Relaxed crystal structures

ZnCoCr4O8 (F-43m), relaxed in r2SCAN+U:
{"group": "F-43m", "cell": {"a": 8.34}, "sites": [["Zn", "4a", 0, 0, 0], ["Co", "4c", 0.25, 0.25, 0.25], ["Cr", "16e", 0.6249, 0.6249, 0.6249], ["O", "16e", 0.3867, 0.3867, 0.3867], ["O", "16e", 0.8638, 0.8638, 0.8638]]}

ZnCo2O4 (I-4), relaxed in r2SCAN+U:
{"group": "I-4", "cell": {"a": 4.61, "c": 8.617}, "sites": [["Zn", "2a", 0, 0, 0], ["Co", "2b", 0, 0, 0.5], ["Co", "2c", 0, 0.5, 0.25], ["O", "8g", 0.2253, 0.2929, 0.1122]]}

Co2O3 (Immm), no spin, relaxed in r2SCAN+U:
{"group": "Immm", "cell": {"a": 8.639, "b": 2.772, "c": 3.762}, "sites": [["Co", "4f", 0.1563, 0.5, 0], ["O", "2a", 0, 0, 0], ["O", "4e", 0.3035, 0, 0]]}
